Relaxed crystal structures

UNi8 (I4/mmm), relaxed in r2SCAN:
{"group": "I4/mmm", "cell": {"a": 7.502, "c": 3.723}, "sites": [["U", "2a", 0, 0, 0], ["Ni", "8h", 0.3288, 0.3288, 0], ["Ni", "8i", 0.3363, 0, 0]]}

MnNi3 (Pm-3m), relaxed in OFR2:
{"group": "Pm-3m", "cell": {"a": 3.52}, "sites": [["Mn", "1a", 0, 0, 0], ["Ni", "3c", 0, 0.5, 0.5]]}

UNi6Ge4 (P-6m2), relaxed in r2SCAN:
{"group": "P-6m2", "cell": {"a": 6.778, "c": 3.769}, "sites": [["U", "1a", 0, 0, 0], ["Ni", "3j", 0.537, 0.463, 0], ["Ni", "3k", 0.2055, 0.7945, 0.5], ["Ge", "1c", "1/3", "2/3", 0], ["Ge", "3k", 0.8059, 0.1941, 0.5]]}
